Relaxed crystal structures

NaLiAs2S4 (P1), relaxed in r2SCAN+rVV10:
{"group": "P1", "cell": {"a": 5.472, "b": 5.572, "c": 6.558, "alpha": 67.31, "beta": 68.46, "gamma": 89.71}, "sites": [["Na", "1a", 0, 0, 0], ["Li", "1a", 0.4953, 0.4702, 0.0125], ["As", "1a", 0.3203, 0.746, 0.4416], ["As", "1a", 0.8226, 0.316, 0.4366], ["S", "1a", 0.2219, 0.3144, 0.4934], ["S", "1a", 0.4776, 0.9564, 0.0506], ["S", "1a", 0.6996, 0.6741, 0.5321], ["S", "1a", 0.9674, 0.4807, 0.0455]]}
